Relaxed structures from a DFT study of the coincidence interface of Ru(0001) with TiN(001)

They can include metastable forms and reference structures, such as a clean host or a free molecule. Learned potentials proposed many of the starting structures, and made any amorphous part.

A slab (N44Ru59Ti44), relaxed in r2SCAN with the first 22 atoms held:
147
Lattice="-2.7043 9.368 0 -10.8172 0 0 0 0 27.9953" pbc="T T F"
N 0 0 21.995
Ti -2.09 0.426 21.995
N -4.179 0.852 21.995
Ti -6.269 1.277 21.995
N -8.359 1.703 21.995
Ti -10.448 2.129 21.995
N -1.721 2.555 21.995
Ti -3.811 2.981 21.995
N -5.9 3.407 21.995
Ti -7.99 3.832 21.995
N -10.08 4.258 21.995
Ti -1.352 4.684 21.995
N -3.442 5.11 21.995
Ti -5.532 5.536 21.995
N -7.621 5.961 21.995
Ti -9.711 6.387 21.995
N -11.801 6.813 21.995
Ti -3.073 7.239 21.995
N -5.163 7.665 21.995
Ti -7.252 8.091 21.995
N -9.342 8.516 21.995
Ti -11.432 8.942 21.995
Ru -6.504 2.179 7.487
Ru -3.759 2.168 7.487
Ru -7.866 4.518 7.508
Ru -5.115 4.511 7.487
Ru -2.397 4.511 7.548
Ru -9.218 6.847 7.525
Ru -6.479 6.858 7.478
Ru -3.744 6.857 7.54
Ru -10.565 9.178 7.54
Ru -7.845 9.204 7.475
Ru -5.099 9.191 7.51
Ru -9.209 2.149 7.56
Ru -1.054 2.145 7.564
Ru -10.561 4.494 7.582
Ru -11.901 6.835 7.61
Ru -13.237 9.172 7.591
Ru -6.484 0.632 9.505
Ru -3.79 0.588 9.496
Ru -5.124 2.934 9.509
Ru -6.471 5.288 9.498
Ru -7.825 7.645 9.487
Ru -5.147 7.61 9.532
Ru -9.193 0.585 9.635
Ru -1.075 0.589 9.629
Ru -10.537 2.937 9.644
Ru -2.432 2.936 9.573
Ru -7.841 2.978 9.551
Ru -9.208 5.309 9.589
Ru -3.787 5.276 9.55
Ru -10.552 7.634 9.628
Ru -11.882 5.284 9.663
Ru -2.419 7.628 9.676
Ru -3.764 2.124 11.613
Ru -6.501 2.209 11.629
Ru -7.837 4.57 11.619
Ru -9.136 6.885 11.643
Ru -5.24 9.138 11.625
Ru -7.848 9.239 11.639
Ru -9.14 2.146 11.702
Ru -1.147 2.151 11.721
Ru -5.075 4.483 11.652
Ru -2.531 4.451 11.69
Ru -6.448 6.824 11.66
Ru -3.886 6.792 11.671
Ru -10.503 9.222 11.681
Ru -10.497 4.47 11.823
Ru -11.868 6.828 11.933
Ru -13.274 9.196 11.867
Ru -1.762 0.557 13.801
Ru -6.269 1.064 13.818
Ru -10.497 2.391 13.827
Ru -3.885 3.211 13.833
Ru -7.93 3.534 13.808
Ru -12.13 4.871 13.844
Ru -5.585 5.618 13.834
Ru -2.901 7.39 13.84
Ru -7.292 8.009 13.806
Ru -9.9 6.352 13.864
Ru -11.437 8.755 13.881
Ti -4.175 0.853 15.594
Ti -5.906 3.393 15.621
Ti -7.62 5.934 15.64
Ti -5.173 7.682 15.642
Ti -10.794 0.026 15.682
Ti -8.351 1.66 15.69
Ti -1.753 2.588 15.668
Ti -10.065 4.255 15.671
Ti -3.472 5.144 15.68
Ti -11.81 6.811 15.733
Ti -9.327 8.48 15.692
N -2.089 0.45 15.802
N -6.259 1.26 15.825
N -10.436 2.136 15.836
N -3.815 2.982 15.829
N -7.991 3.824 15.82
N -1.369 4.693 15.848
N -5.542 5.542 15.84
N -3.087 7.253 15.841
N -7.245 8.089 15.82
N -9.703 6.374 15.864
N -11.419 8.94 15.875
N -0.003 0.006 17.822
Ti -2.098 0.441 17.834
N -4.176 0.852 17.791
Ti -6.251 1.278 17.845
N -8.353 1.702 17.814
N -1.726 2.558 17.807
Ti -3.82 2.978 17.838
N -5.901 3.403 17.804
Ti -7.984 3.825 17.848
N -10.078 4.254 17.822
N -3.45 5.115 17.813
Ti -5.54 5.53 17.845
N -7.618 5.957 17.805
N -11.803 6.813 17.844
N -5.166 7.673 17.8
Ti -7.239 8.092 17.841
N -9.332 8.512 17.822
Ti -10.453 2.136 17.853
Ti -1.358 4.684 17.867
Ti -9.697 6.375 17.865
Ti -3.089 7.256 17.865
Ti -11.425 8.942 17.873
Ti -0.006 0.002 19.949
Ti -4.178 0.85 19.947
Ti -8.354 1.707 19.945
Ti -1.726 2.555 19.945
Ti -5.9 3.403 19.949
Ti -3.447 5.112 19.944
Ti -7.617 5.96 19.948
Ti -11.802 6.81 19.949
Ti -5.167 7.669 19.944
Ti -9.334 8.52 19.949
N -2.092 0.428 19.975
N -6.266 1.277 19.978
N -10.449 2.129 19.982
N -3.813 2.98 19.978
N -7.988 3.832 19.979
Ti -10.078 4.254 19.951
N -1.353 4.683 19.985
N -5.533 5.535 19.98
N -9.709 6.385 19.987
N -3.075 7.241 19.985
N -7.251 8.09 19.976
N -11.432 8.943 19.99

A slab (N44Ru59Ti44), relaxed in r2SCAN with the first 22 atoms held:
147
Lattice="-2.7043 9.368 0 -10.8172 0 0 0 0 27.9953" pbc="T T F"
N 0 0 21.995
Ti -2.09 0.426 21.995
N -4.179 0.852 21.995
Ti -6.269 1.277 21.995
N -8.359 1.703 21.995
Ti -10.448 2.129 21.995
N -1.721 2.555 21.995
Ti -3.811 2.981 21.995
N -5.9 3.407 21.995
Ti -7.99 3.832 21.995
N -10.08 4.258 21.995
Ti -1.352 4.684 21.995
N -3.442 5.11 21.995
Ti -5.532 5.536 21.995
N -7.621 5.961 21.995
Ti -9.711 6.387 21.995
N -11.801 6.813 21.995
Ti -3.073 7.239 21.995
N -5.163 7.665 21.995
Ti -7.252 8.091 21.995
N -9.342 8.516 21.995
Ti -11.432 8.942 21.995
Ru -6.189 2.071 7.504
Ru -3.449 2.067 7.484
Ru -0.722 2.057 7.546
Ru -7.548 4.402 7.524
Ru -4.806 4.408 7.478
Ru -2.073 4.41 7.537
Ru -8.895 6.734 7.541
Ru -3.426 6.747 7.511
Ru -6.178 6.754 7.473
Ru -7.532 9.095 7.484
Ru -4.792 9.085 7.483
Ru -8.886 2.045 7.576
Ru -10.229 4.395 7.602
Ru -11.566 6.724 7.602
Ru -12.904 9.067 7.562
Ru -10.236 9.071 7.559
Ru -6.16 0.536 9.538
Ru -3.453 0.485 9.502
Ru -4.803 2.84 9.504
Ru -2.114 2.828 9.545
Ru -6.15 5.196 9.491
Ru -3.472 5.161 9.528
Ru -7.516 7.55 9.51
Ru -4.827 7.505 9.486
Ru -8.866 0.484 9.64
Ru -0.751 0.483 9.569
Ru -7.53 2.866 9.585
Ru -8.884 5.194 9.627
Ru -12.923 7.515 9.642
Ru -10.228 7.509 9.638
Ru -10.213 2.837 9.652
Ru -11.563 5.181 9.669
Ru -3.398 2.024 11.638
Ru -6.183 2.11 11.63
Ru -7.473 4.452 11.641
Ru -3.578 6.676 11.619
Ru -6.171 6.784 11.647
Ru -4.799 9.042 11.589
Ru -7.527 9.129 11.64
Ru -0.856 1.998 11.678
Ru -2.208 4.342 11.666
Ru -4.762 4.366 11.658
Ru -8.829 6.776 11.691
Ru -10.177 9.091 11.697
Ru -8.841 2.034 11.767
Ru -12.977 9.095 11.757
Ru -10.185 4.384 11.918
Ru -11.605 6.761 11.926
Ru -2.175 0.698 13.823
Ru -6.223 0.999 13.814
Ru -10.451 2.368 13.824
Ru -3.908 3.099 13.829
Ru -12.015 4.862 13.841
Ru -5.604 5.499 13.806
Ru -2.797 7.333 13.813
Ru -7.281 7.925 13.817
Ru -8.147 3.752 13.855
Ru -9.783 6.294 13.893
Ru -11.384 8.816 13.858
Ti -0.017 0.022 15.634
Ti -4.188 0.846 15.616
Ti -5.919 3.383 15.636
Ti -3.467 5.13 15.644
Ti -5.173 7.676 15.602
Ti -8.361 1.684 15.654
Ti -1.754 2.595 15.677
Ti -10.076 4.264 15.713
Ti -7.613 5.931 15.687
Ti -11.79 6.832 15.717
Ti -9.324 8.475 15.713
N -2.094 0.432 15.818
N -6.278 1.267 15.819
N -10.463 2.13 15.826
N -3.828 2.993 15.837
N -1.373 4.696 15.843
N -5.535 5.539 15.82
N -3.085 7.256 15.812
N -7.246 8.082 15.828
N -7.992 3.82 15.856
N -9.7 6.383 15.886
N -11.426 8.949 15.857
N -0.008 0.004 17.801
Ti -2.098 0.427 17.83
N -4.182 0.851 17.803
Ti -6.266 1.276 17.847
N -8.362 1.702 17.811
N -1.731 2.559 17.808
Ti -3.824 2.977 17.841
N -5.903 3.403 17.805
N -10.084 4.255 17.838
N -3.45 5.117 17.802
Ti -5.527 5.536 17.84
N -7.615 5.957 17.82
N -11.808 6.819 17.837
Ti -3.09 7.256 17.837
N -5.164 7.668 17.792
N -9.338 8.516 17.825
Ti -10.457 2.128 17.851
Ti -7.983 3.816 17.861
Ti -1.37 4.693 17.865
Ti -9.704 6.382 17.883
Ti -7.234 8.095 17.852
Ti -11.442 8.949 17.859
Ti -0.008 0.003 19.948
Ti -4.179 0.849 19.948
Ti -8.359 1.702 19.949
Ti -1.727 2.555 19.942
Ti -5.899 3.404 19.948
Ti -10.083 4.251 19.95
Ti -3.448 5.113 19.945
Ti -7.614 5.962 19.948
Ti -11.808 6.815 19.949
Ti -5.163 7.665 19.946
Ti -9.338 8.523 19.946
N -2.093 0.426 19.975
N -6.269 1.279 19.978
N -10.451 2.128 19.98
N -3.813 2.981 19.979
N -7.99 3.831 19.985
N -1.356 4.685 19.985
N -5.532 5.535 19.976
N -9.712 6.387 19.993
N -3.077 7.242 19.977
N -7.251 8.091 19.98
N -11.435 8.944 19.985

A slab (N44Ru60Ti44), relaxed in r2SCAN with the first 22 atoms held:
148
Lattice="-2.7043 9.368 0 -10.8172 0 0 0 0 27.9953" pbc="T T F"
N 0 0 21.995
Ti -2.09 0.426 21.995
N -4.179 0.852 21.995
Ti -6.269 1.277 21.995
N -8.359 1.703 21.995
Ti -10.448 2.129 21.995
N -1.721 2.555 21.995
Ti -3.811 2.981 21.995
N -5.9 3.407 21.995
Ti -7.99 3.832 21.995
N -10.08 4.258 21.995
Ti -1.352 4.684 21.995
N -3.442 5.11 21.995
Ti -5.532 5.536 21.995
N -7.621 5.961 21.995
Ti -9.711 6.387 21.995
N -11.801 6.813 21.995
Ti -3.073 7.239 21.995
N -5.163 7.665 21.995
Ti -7.252 8.091 21.995
N -9.342 8.516 21.995
Ti -11.432 8.942 21.995
Ru -5.55 0.869 7.43
Ru -2.831 0.89 7.442
Ru -6.93 3.205 7.435
Ru -4.173 3.232 7.421
Ru -8.282 5.545 7.448
Ru -5.542 5.564 7.397
Ru -6.907 7.92 7.424
Ru -4.166 7.923 7.438
Ru -10.925 0.872 7.501
Ru -8.256 0.862 7.498
Ru -9.601 3.214 7.504
Ru -1.461 3.22 7.502
Ru -10.941 5.553 7.512
Ru -2.81 5.552 7.453
Ru -12.276 7.901 7.502
Ru -9.612 7.888 7.488
Ru -4.19 1.657 9.446
Ru -5.567 3.978 9.391
Ru -6.919 6.343 9.427
Ru -4.155 6.353 9.431
Ru -6.881 1.651 9.519
Ru -1.48 1.651 9.546
Ru -8.239 4.008 9.525
Ru -2.823 4.005 9.504
Ru -8.246 8.685 9.482
Ru -5.52 8.697 9.452
Ru -2.835 8.667 9.507
Ru -9.596 1.666 9.574
Ru -10.961 3.995 9.57
Ru -12.316 6.33 9.574
Ru -9.581 6.357 9.566
Ru -10.932 8.697 9.57
Ru -5.551 5.565 11.371
Ru -4.2 3.225 11.511
Ru -6.808 7.843 11.523
Ru -5.451 0.818 11.612
Ru -2.864 0.943 11.626
Ru -6.856 3.169 11.635
Ru -10.988 0.851 11.687
Ru -8.249 0.901 11.683
Ru -9.638 3.222 11.671
Ru -10.994 5.552 11.679
Ru -8.214 5.558 11.691
Ru -2.795 5.583 11.733
Ru -12.356 7.892 11.666
Ru -9.566 7.911 11.74
Ru -4.192 7.936 11.683
Ru -1.496 3.203 11.78
Ru -5.546 4.301 13.557
Ru -5.5 6.727 13.592
Ru -1.952 0.16 13.837
Ru -6.44 1.508 13.806
Ru -10.562 2.186 13.832
Ru -3.485 2.643 13.8
Ru -8.173 3.847 13.787
Ru -9.696 6.392 13.806
Ru -2.9 7.245 13.837
Ru -7.595 8.427 13.792
Ru -11.283 8.875 13.805
Ru -1.376 4.696 13.851
Ti -7.619 5.963 15.544
Ti -4.178 0.85 15.644
Ti -3.437 5.115 15.563
N -5.533 5.525 15.605
Ti -10.784 0.009 15.678
Ti -8.403 1.691 15.669
Ti -1.683 2.542 15.695
Ti -10.096 4.261 15.709
Ti -11.788 6.809 15.714
Ti -9.378 8.529 15.691
N -2.079 0.42 15.849
N -6.286 1.279 15.829
N -10.445 2.122 15.848
N -3.795 2.953 15.819
Ti -5.932 3.339 15.761
N -8.011 3.844 15.817
N -9.709 6.388 15.825
Ti -5.137 7.723 15.77
N -7.273 8.114 15.81
N -11.438 8.945 15.83
N -1.352 4.679 15.853
N -3.054 7.225 15.851
N -4.182 0.85 17.814
N -8.363 1.703 17.815
N -1.718 2.553 17.828
Ti -3.801 2.984 17.843
N -5.901 3.406 17.827
N -10.081 4.259 17.821
N -3.453 5.107 17.784
Ti -5.535 5.529 17.838
N -7.611 5.96 17.774
N -11.797 6.811 17.824
N -5.168 7.66 17.835
Ti -7.267 8.084 17.845
N -9.346 8.517 17.821
N -13.518 9.366 17.82
Ti -2.094 0.438 17.87
Ti -6.268 1.266 17.865
Ti -10.445 2.125 17.878
Ti -8.001 3.855 17.856
Ti -1.37 4.68 17.863
Ti -9.69 6.389 17.86
Ti -3.064 7.215 17.866
Ti -11.434 8.946 17.877
Ti -8.357 1.704 19.948
Ti -5.9 3.415 19.936
Ti -10.075 4.26 19.945
Ti -3.451 5.107 19.948
Ti -7.614 5.962 19.944
Ti -11.802 6.813 19.945
Ti -5.165 7.656 19.939
Ti -9.342 8.512 19.946
Ti -2.705 9.366 19.949
N -2.091 0.424 19.987
Ti -4.181 0.852 19.952
N -6.269 1.278 19.985
N -10.449 2.129 19.988
Ti -1.723 2.557 19.951
N -3.812 2.981 19.979
N -7.989 3.835 19.98
N -1.354 4.684 19.987
N -5.533 5.535 19.968
N -9.708 6.386 19.984
N -3.075 7.235 19.984
N -7.253 8.089 19.978
N -11.432 8.942 19.987

A slab (N44Ru62Ti44), relaxed in r2SCAN with the first 22 atoms held:
150
Lattice="-2.7043 9.368 0 -10.8172 0 0 0 0 27.9953" pbc="T T F"
N 0 0 21.995
Ti -2.09 0.426 21.995
N -4.179 0.852 21.995
Ti -6.269 1.277 21.995
N -8.359 1.703 21.995
Ti -10.448 2.129 21.995
N -1.721 2.555 21.995
Ti -3.811 2.981 21.995
N -5.9 3.407 21.995
Ti -7.99 3.832 21.995
N -10.08 4.258 21.995
Ti -1.352 4.684 21.995
N -3.442 5.11 21.995
Ti -5.532 5.536 21.995
N -7.621 5.961 21.995
Ti -9.711 6.387 21.995
N -11.801 6.813 21.995
Ti -3.073 7.239 21.995
N -5.163 7.665 21.995
Ti -7.252 8.091 21.995
N -9.342 8.516 21.995
Ti -11.432 8.942 21.995
Ru -10.633 1.435 7.321
Ru -2.532 1.436 7.336
Ru -9.27 3.775 7.346
Ru -3.895 3.774 7.345
Ru -1.171 3.788 7.333
Ru -10.626 6.121 7.341
Ru -2.526 6.125 7.327
Ru -11.977 8.464 7.33
Ru -3.88 8.46 7.32
Ru -7.931 1.426 7.367
Ru -5.24 1.432 7.371
Ru -6.584 3.766 7.362
Ru -7.928 6.107 7.358
Ru -5.253 6.108 7.359
Ru -9.281 8.446 7.374
Ru -6.595 8.452 7.365
Ru -9.278 2.211 9.389
Ru -6.577 2.21 9.424
Ru -3.89 2.225 9.401
Ru -1.183 2.198 9.355
Ru -7.913 4.546 9.413
Ru -10.624 4.569 9.374
Ru -5.232 4.553 9.408
Ru -2.543 4.566 9.371
Ru -11.995 6.905 9.376
Ru -9.278 6.896 9.414
Ru -6.587 6.902 9.408
Ru -3.878 6.908 9.384
Ru -13.343 9.218 9.356
Ru -10.647 9.229 9.424
Ru -7.939 9.248 9.426
Ru -5.229 9.249 9.382
Ru -10.629 1.365 11.416
Ru -1.177 3.771 11.396
Ru -2.551 1.45 11.506
Ru -9.261 3.779 11.509
Ru -5.232 6.145 11.526
Ru -2.496 6.142 11.476
Ru -10.667 6.168 11.48
Ru -12.044 8.423 11.504
Ru -6.572 8.479 11.516
Ru -3.835 8.476 11.492
Ru -7.966 1.431 11.567
Ru -5.221 1.433 11.579
Ru -6.557 3.741 11.598
Ru -3.887 3.813 11.556
Ru -7.918 6.086 11.551
Ru -9.298 8.44 11.565
Ru -1.121 2.197 13.426
Ru -10.683 4.581 13.437
Ru -9.447 2.197 13.608
Ru -2.379 4.586 13.601
Ru -6.477 6.988 13.592
Ru -7.855 9.172 13.645
Ru -6.573 2.014 13.74
Ru -7.917 4.39 13.743
Ru -5.148 4.767 13.732
Ru -9.328 6.802 13.706
Ru -3.648 7.041 13.674
Ru -10.82 9.153 13.694
Ru -5.162 9.355 13.714
Ru -3.842 2.379 13.754
Ti -0.022 0.017 15.521
Ti -11.794 6.775 15.535
N -10.406 2.134 15.686
Ti -1.786 2.61 15.735
Ti -10.001 4.218 15.742
N -1.389 4.697 15.684
N -3.079 7.245 15.702
N -11.428 8.939 15.705
N -2.105 0.374 15.774
Ti -4.19 0.828 15.811
N -6.287 1.341 15.822
Ti -8.317 1.669 15.773
N -3.823 2.918 15.829
Ti -5.915 3.419 15.791
N -7.972 3.903 15.825
Ti -3.484 5.134 15.783
N -5.515 5.485 15.811
Ti -7.612 6.009 15.774
N -9.69 6.443 15.77
Ti -5.178 7.641 15.781
N -7.266 8.117 15.769
Ti -9.332 8.532 15.769
N -10.815 0 17.732
N -11.806 6.811 17.731
Ti -2.064 0.409 17.847
N -8.369 1.701 17.84
Ti -10.456 2.101 17.822
N -1.709 2.553 17.817
N -10.089 4.262 17.819
Ti -12.16 4.71 17.832
N -3.434 5.115 17.842
N -7.625 5.975 17.848
Ti -9.732 6.407 17.844
Ti -3.05 7.267 17.82
N -5.158 7.662 17.84
N -9.353 8.523 17.839
Ti -11.456 8.917 17.81
N -4.178 0.847 17.86
Ti -6.287 1.296 17.906
Ti -3.804 2.958 17.896
N -5.902 3.409 17.864
Ti -7.997 3.864 17.897
Ti -5.524 5.522 17.903
Ti -7.259 8.097 17.888
Ti -10.814 0.002 19.939
Ti -8.37 1.696 19.942
Ti -1.71 2.56 19.937
Ti -10.089 4.254 19.937
Ti -3.432 5.117 19.943
Ti -7.629 5.969 19.948
Ti -11.806 6.812 19.937
Ti -5.149 7.666 19.941
Ti -9.359 8.516 19.941
N -2.082 0.428 19.979
Ti -4.173 0.848 19.951
N -6.273 1.277 20.001
N -10.451 2.125 19.972
N -3.807 2.983 19.997
Ti -5.903 3.41 19.955
N -7.996 3.833 19.996
N -12.167 4.688 19.973
N -5.53 5.539 19.999
N -9.72 6.386 19.978
N -3.068 7.244 19.966
N -7.253 8.092 19.999
N -11.44 8.938 19.966

A slab (N44Ru63Ti44), relaxed in r2SCAN with the first 22 atoms held:
151
Lattice="-2.7043 9.368 0 -10.8172 0 0 0 0 27.9953" pbc="T T F"
N 0 0 21.995
Ti -2.09 0.426 21.995
N -4.179 0.852 21.995
Ti -6.269 1.277 21.995
N -8.359 1.703 21.995
Ti -10.448 2.129 21.995
N -1.721 2.555 21.995
Ti -3.811 2.981 21.995
N -5.9 3.407 21.995
Ti -7.99 3.832 21.995
N -10.08 4.258 21.995
Ti -1.352 4.684 21.995
N -3.442 5.11 21.995
Ti -5.532 5.536 21.995
N -7.621 5.961 21.995
Ti -9.711 6.387 21.995
N -11.801 6.813 21.995
Ti -3.073 7.239 21.995
N -5.163 7.665 21.995
Ti -7.252 8.091 21.995
N -9.342 8.516 21.995
Ti -11.432 8.942 21.995
Ru -3.128 1.773 7.229
Ru -4.475 4.108 7.247
Ru -1.754 4.111 7.244
Ru -3.117 6.46 7.244
Ru -11.218 1.772 7.257
Ru -8.517 1.759 7.288
Ru -5.841 1.76 7.291
Ru -9.871 4.102 7.29
Ru -7.186 4.109 7.296
Ru -11.217 6.451 7.273
Ru -8.532 6.451 7.303
Ru -5.842 6.457 7.259
Ru -12.565 8.794 7.263
Ru -9.876 8.786 7.291
Ru -7.196 8.791 7.279
Ru -4.47 8.804 7.253
Ru -8.504 0.204 9.34
Ru -5.825 0.203 9.345
Ru -3.136 0.223 9.3
Ru -0.405 0.215 9.295
Ru -4.469 2.55 9.303
Ru -1.77 2.538 9.28
Ru -9.874 2.552 9.334
Ru -7.179 2.557 9.343
Ru -11.218 4.89 9.322
Ru -5.836 4.905 9.318
Ru -3.122 4.87 9.268
Ru -12.559 7.241 9.294
Ru -7.186 7.24 9.337
Ru -4.497 7.228 9.275
Ru -8.528 4.897 9.358
Ru -9.867 7.226 9.353
Ru -3.114 6.443 11.295
Ru -4.496 8.785 11.345
Ru -11.26 1.808 11.393
Ru -3.084 1.786 11.41
Ru -1.742 4.048 11.358
Ru -4.497 4.104 11.407
Ru -12.549 8.8 11.409
Ru -8.525 1.752 11.482
Ru -5.816 1.79 11.456
Ru -9.902 4.101 11.513
Ru -7.167 4.125 11.475
Ru -8.516 6.441 11.547
Ru -11.239 6.453 11.484
Ru -5.856 6.475 11.465
Ru -9.864 8.754 11.525
Ru -7.182 8.834 11.506
Ru -0.44 0.205 13.345
Ru -3.088 4.898 13.31
Ru -4.405 7.215 13.414
Ru -7.084 2.583 13.521
Ru -12.702 7.26 13.479
Ru -5.781 0.347 13.625
Ru -2.975 0.284 13.605
Ru -11.384 4.815 13.626
Ru -8.475 4.763 13.649
Ru -8.52 0.088 13.699
Ru -9.996 2.476 13.672
Ru -4.36 2.644 13.671
Ru -5.782 4.996 13.723
Ru -9.874 7.045 13.717
Ru -7.13 7.408 13.717
Ti -1.736 2.542 15.495
N -2.136 0.437 15.684
Ti -8.339 1.755 15.742
N -10.431 2.178 15.744
N -3.83 2.945 15.73
N -12.122 4.696 15.711
Ti -3.508 5.186 15.681
Ti -11.75 6.783 15.745
N -3.057 7.257 15.735
Ti -5.212 7.712 15.729
Ti -13.439 9.33 15.708
Ti -4.223 0.848 15.764
N -6.256 1.231 15.786
Ti -5.919 3.362 15.773
N -8.015 3.888 15.779
Ti -10.055 4.258 15.761
N -5.554 5.481 15.798
Ti -7.629 5.951 15.787
N -9.72 6.46 15.816
N -7.251 8.024 15.811
Ti -9.357 8.538 15.771
N -11.405 9.012 15.795
N -1.725 2.556 17.724
N -0.008 0.011 17.806
Ti -2.082 0.457 17.819
N -4.174 0.85 17.835
N -8.363 1.718 17.832
Ti -10.471 2.139 17.832
Ti -3.789 2.982 17.827
N -5.899 3.401 17.841
N -10.089 4.265 17.836
Ti -1.365 4.656 17.817
N -3.434 5.107 17.801
N -11.806 6.817 17.829
N -5.155 7.669 17.82
Ti -6.264 1.267 17.891
Ti -8.003 3.844 17.889
Ti -5.525 5.516 17.875
N -7.623 5.962 17.855
Ti -9.725 6.413 17.896
Ti -3.073 7.242 17.859
Ti -7.243 8.07 17.891
N -9.342 8.521 17.852
Ti -11.433 8.975 17.884
Ti -0.007 -0.001 19.934
Ti -4.169 0.855 19.941
Ti -8.368 1.71 19.943
Ti -1.723 2.556 19.941
Ti -5.892 3.404 19.944
Ti -10.091 4.257 19.941
Ti -3.437 5.113 19.936
Ti -11.808 6.806 19.942
Ti -5.155 7.673 19.941
N -2.087 0.431 19.97
N -6.269 1.28 19.997
N -10.456 2.129 19.973
N -3.805 2.984 19.971
N -7.991 3.833 19.997
N -1.357 4.68 19.972
N -5.527 5.538 19.988
Ti -7.617 5.96 19.951
N -9.714 6.388 19.997
N -3.074 7.24 19.985
N -7.251 8.094 19.995
Ti -9.348 8.522 19.951
N -11.437 8.943 19.991

A slab (N44Ru63Ti44), relaxed in r2SCAN with the first 22 atoms held:
151
Lattice="-2.7043 9.368 0 -10.8172 0 0 0 0 27.9953" pbc="T T F"
N 0 0 21.995
Ti -2.09 0.426 21.995
N -4.179 0.852 21.995
Ti -6.269 1.277 21.995
N -8.359 1.703 21.995
Ti -10.448 2.129 21.995
N -1.721 2.555 21.995
Ti -3.811 2.981 21.995
N -5.9 3.407 21.995
Ti -7.99 3.832 21.995
N -10.08 4.258 21.995
Ti -1.352 4.684 21.995
N -3.442 5.11 21.995
Ti -5.532 5.536 21.995
N -7.621 5.961 21.995
Ti -9.711 6.387 21.995
N -11.801 6.813 21.995
Ti -3.073 7.239 21.995
N -5.163 7.665 21.995
Ti -7.252 8.091 21.995
N -9.342 8.516 21.995
Ti -11.432 8.942 21.995
Ru -5.872 0.303 7.203
Ru -3.144 0.301 7.244
Ru -7.227 2.639 7.203
Ru -4.497 2.643 7.233
Ru -8.596 4.986 7.219
Ru -5.847 4.989 7.217
Ru -9.959 7.34 7.238
Ru -7.212 7.33 7.207
Ru -8.599 0.298 7.26
Ru -0.457 0.296 7.302
Ru -9.946 2.637 7.269
Ru -1.8 2.633 7.275
Ru -11.285 4.98 7.279
Ru -3.142 4.97 7.269
Ru -12.632 7.33 7.296
Ru -4.49 7.326 7.251
Ru -5.876 3.411 9.237
Ru -7.237 5.758 9.234
Ru -8.601 8.104 9.242
Ru -7.245 1.082 9.258
Ru -4.513 1.069 9.252
Ru -1.788 1.091 9.346
Ru -11.282 3.427 9.347
Ru -8.589 3.432 9.266
Ru -3.127 3.426 9.324
Ru -9.938 5.78 9.288
Ru -4.479 5.775 9.29
Ru -11.291 8.115 9.325
Ru -5.839 8.107 9.266
Ru -9.933 1.092 9.351
Ru -1.802 5.765 9.361
Ru -3.149 8.099 9.355
Ru -5.91 0.278 11.315
Ru -4.506 2.639 11.31
Ru -5.851 4.984 11.269
Ru -7.226 7.319 11.269
Ru -3.146 0.289 11.38
Ru -7.261 2.625 11.355
Ru -8.627 4.984 11.396
Ru -8.592 0.341 11.492
Ru -0.452 0.268 11.544
Ru -1.772 2.64 11.545
Ru -9.946 2.702 11.462
Ru -11.259 4.96 11.473
Ru -3.163 4.967 11.501
Ru -12.619 7.302 11.549
Ru -4.501 7.316 11.471
Ru -9.972 7.359 11.475
Ru -4.555 1.063 13.302
Ru -5.882 3.439 13.27
Ru -7.201 5.782 13.281
Ru -8.512 8.123 13.426
Ru -5.967 8.074 13.432
Ru -7.129 1.154 13.606
Ru -10.009 1.35 13.641
Ru -4.674 5.702 13.618
Ru -1.88 0.887 13.693
Ru -3.324 3.309 13.663
Ru -8.45 3.526 13.662
Ru -1.697 5.414 13.669
Ru -9.85 5.916 13.701
Ru -3.125 7.826 13.727
Ru -11.294 8.328 13.713
Ti -0.014 0.026 15.745
Ti -4.111 0.794 15.69
N -6.32 1.261 15.748
N -10.452 2.118 15.723
Ti -1.692 2.598 15.706
Ti -5.899 3.383 15.675
Ti -10.119 4.204 15.711
N -12.157 4.696 15.732
Ti -7.689 6.005 15.679
Ti -11.805 6.799 15.741
Ti -5.115 7.619 15.745
Ti -9.39 8.562 15.738
N -2.063 0.483 15.786
Ti -8.398 1.703 15.757
N -3.773 3.015 15.768
N -8.017 3.797 15.766
Ti -3.403 5.101 15.764
N -5.472 5.559 15.75
N -9.73 6.33 15.787
N -3.064 7.303 15.813
N -7.256 8.095 15.751
N -11.432 8.884 15.808
N -10.817 0.006 17.837
N -4.185 0.854 17.81
N -8.361 1.698 17.834
N -1.72 2.562 17.809
N -5.899 3.406 17.81
Ti -7.99 3.837 17.846
N -10.078 4.249 17.808
N -3.439 5.113 17.834
Ti -5.535 5.522 17.849
N -7.613 5.955 17.808
N -11.799 6.805 17.835
N -5.166 7.668 17.828
N -9.338 8.511 17.826
Ti -2.091 0.449 17.869
Ti -6.267 1.287 17.858
Ti -10.447 2.118 17.885
Ti -3.808 2.975 17.851
Ti -12.167 4.695 17.882
Ti -9.707 6.362 17.857
Ti -3.073 7.264 17.888
Ti -7.255 8.087 17.862
Ti -11.43 8.916 17.884
Ti -0.005 0.007 19.945
Ti -4.182 0.845 19.94
Ti -8.356 1.703 19.942
Ti -1.724 2.56 19.935
Ti -5.901 3.406 19.939
Ti -10.076 4.252 19.936
Ti -3.442 5.107 19.941
Ti -7.619 5.967 19.94
Ti -11.797 6.808 19.946
Ti -5.166 7.657 19.941
Ti -9.338 8.521 19.942
N -2.092 0.426 19.988
N -6.268 1.279 19.986
N -10.449 2.129 19.992
N -3.812 2.978 19.984
N -7.989 3.834 19.983
N -1.351 4.683 19.991
N -5.534 5.532 19.984
N -9.709 6.386 19.985
N -3.073 7.239 19.994
N -7.252 8.089 19.988
N -11.432 8.941 19.994
